Relaxed crystal structures

LiInP2O7 (P21), relaxed in HSE06:
{"group": "P2_1", "cell": {"a": 4.948, "b": 8.514, "c": 7.08, "beta": 108.98}, "sites": [["Li", "2a", 0.1871, 0, 0.1612], ["In", "2a", 0.2117, 0.3532, 0.231], ["P", "2a", 0.2139, 0.0652, 0.5784], ["P", "2a", 0.4011, 0.6737, 0.0338], ["O", "2a", 0.0491, 0.5346, 0.3652], ["O", "2a", 0.1456, 0.1468, 0.3774], ["O", "2a", 0.207, 0.8171, 0.9965], ["O", "2a", 0.2328, 0.521, 0.0067], ["O", "2a", 0.3834, 0.917, 0.5794], ["O", "2a", 0.3952, 0.1737, 0.0866], ["O", "2a", 0.4114, 0.1887, 0.7355]]}

Li3PO4 (Pmn21), relaxed in HSE06:
{"group": "Pmn2_1", "cell": {"a": 6.09, "b": 5.223, "c": 4.845}, "sites": [["Li", "4b", 0.2474, 0.3268, 0.986], ["Li", "2a", 0, 0.1562, 0.4853], ["P", "2a", 0, 0.8249, -0.0063], ["O", "4b", 0.2077, 0.6866, 0.8879], ["O", "2a", 0, 0.1048, 0.8924], ["O", "2a", 0, 0.8193, 0.3116]]}

LiSrPO4 (P63), relaxed in HSE06:
{"group": "P6_3", "cell": {"a": 5.023, "c": 8.351}, "sites": [["Sr", "2a", 0, 0, 0.983], ["P", "2b", "1/3", "2/3", 0.2748], ["Li", "2b", "1/3", "2/3", 0.6772], ["O", "2b", "1/3", "2/3", 0.4584], ["O", "6c", 0.3042, 0.9423, 0.2187]]}

LiAlP2O7 (P21), relaxed in HSE06:
{"group": "P2_1", "cell": {"a": 4.738, "b": 7.855, "c": 6.832, "beta": 107.95}, "sites": [["Li", "2a", 0.1708, 0, 0.1693], ["Al", "2a", 0.2154, 0.3643, 0.2332], ["P", "2a", 0.2217, 0.0826, 0.5884], ["P", "2a", 0.3965, 0.6843, 0.0176], ["O", "2a", 0.045, 0.5335, 0.35], ["O", "2a", 0.1394, 0.1768, 0.3847], ["O", "2a", 0.1657, 0.8243, 0.9704], ["O", "2a", 0.2548, 0.5111, 0.0164], ["O", "2a", 0.4209, 0.9321, 0.5884], ["O", "2a", 0.4003, 0.1879, 0.1152], ["O", "2a", 0.4065, 0.2213, 0.7511]]}

LiBePO4 (I-4), relaxed in HSE06:
{"group": "I-4", "cell": {"a": 4.366, "c": 7.216}, "sites": [["P", "2a", 0, 0, 0], ["Li", "2b", 0, 0, 0.5], ["Be", "2c", 0, 0.5, 0.25], ["O", "8g", 0.1587, 0.245, 0.119]]}

Li2BeP4O12 (P-421c), relaxed in HSE06:
{"group": "P-42_1c", "cell": {"a": 4.491, "c": 22.097}, "sites": [["Be", "2a", 0, 0, 0], ["P", "4d", 0, 0.5, 0.0775], ["P", "4c", 0.5, 0.5, 0.1631], ["Li", "4d", 0, 0.5, 0.2464], ["O", "8e", 0.1394, 0.2517, 0.0434], ["O", "8e", 0.2539, 0.644, 0.1193], ["O", "8e", 0.6651, 0.7266, 0.199]]}

Li2BeP4O12 (P-421c), relaxed in r2SCAN:
{"group": "P-42_1c", "cell": {"a": 4.436, "c": 22.126}, "sites": [["Be", "2a", 0, 0, 0], ["P", "4d", 0, 0.5, 0.0773], ["P", "4c", 0.5, 0.5, 0.1631], ["Li", "4d", 0, 0.5, 0.2459], ["O", "8e", 0.1479, 0.2515, 0.0433], ["O", "8e", 0.2541, 0.6521, 0.1192], ["O", "8e", 0.6718, 0.7274, 0.1989]]}

Li2BeP4O12 (I-4), relaxed in HSE06:
{"group": "I-4", "cell": {"a": 4.464, "c": 22.249}, "sites": [["Be", "2a", 0, 0, 0], ["P", "4f", 0, 0.5, 0.0771], ["P", "4e", 0.5, 0.5, 0.1621], ["Li", "2c", 0, 0.5, 0.25], ["Li", "2d", 0, 0.5, 0.75], ["O", "8g", 0.1424, 0.2515, 0.0433], ["O", "8g", 0.2552, 0.648, 0.1184], ["O", "8g", 0.6733, 0.7221, 0.198]]}

Li2BeP4O12 (P-4), relaxed in HSE06:
{"group": "P-4", "cell": {"a": 4.442, "c": 11.211}, "sites": [["Be", "1a", 0, 0, 0], ["P", "2g", 0, 0.5, 0.1536], ["P", "2f", 0.5, 0.5, 0.323], ["Li", "2g", 0, 0.5, 0.495], ["O", "4h", 0.1441, 0.2513, 0.0862], ["O", "4h", 0.2539, 0.6483, 0.2366], ["O", "4h", 0.6702, 0.7292, 0.3931]]}

Li2BeP4O12 (C2221), relaxed in HSE06:
{"group": "C222_1", "cell": {"a": 6.778, "b": 6.942, "c": 21.524}, "sites": [["Be", "4a", 0.2873, 0, 0], ["P", "8c", 0.5003, 0.2934, 0.0741], ["P", "8c", 0.6788, -0.0246, 0.1572], ["Li", "4b", 0, 0.1478, 0.25], ["Li", "4b", 0, 0.4933, 0.25], ["O", "8c", 0.1555, 0.9363, 0.0589], ["O", "8c", 0.4249, 0.1767, 0.0217], ["O", "8c", 0.5723, 0.1631, 0.1294], ["O", "8c", 0.8215, 0.9109, 0.1037], ["O", "8c", 0.7776, 0.0405, 0.2154], ["O", "8c", 0.5235, 0.8317, 0.1724]]}
